Relaxed crystal structures

TaMo3 (Immm), relaxed in r2SCAN:
{"group": "Immm", "cell": {"a": 3.184, "b": 4.501, "c": 9.013}, "sites": [["Ta", "2a", 0, 0, 0], ["Mo", "2c", 0.5, 0.5, 0], ["Mo", "4j", 0.5, 0, 0.2538]]}

TaMo3 (P4/nmm), relaxed in r2SCAN:
{"group": "P4/nmm", "origin": 2, "cell": {"a": 3.179, "c": 12.798}, "sites": [["Ta", "2c", 0.25, 0.25, 0.8111], ["Mo", "2c", 0.25, 0.25, 0.0597], ["Mo", "2c", 0.25, 0.25, 0.3177], ["Mo", "2c", 0.25, 0.25, 0.5627]]}

TaZn3 (Pm-3m), relaxed in revTPSS:
{"group": "Pm-3m", "cell": {"a": 3.861}, "sites": [["Ta", "1a", 0, 0, 0], ["Zn", "3c", 0, 0.5, 0.5]]}
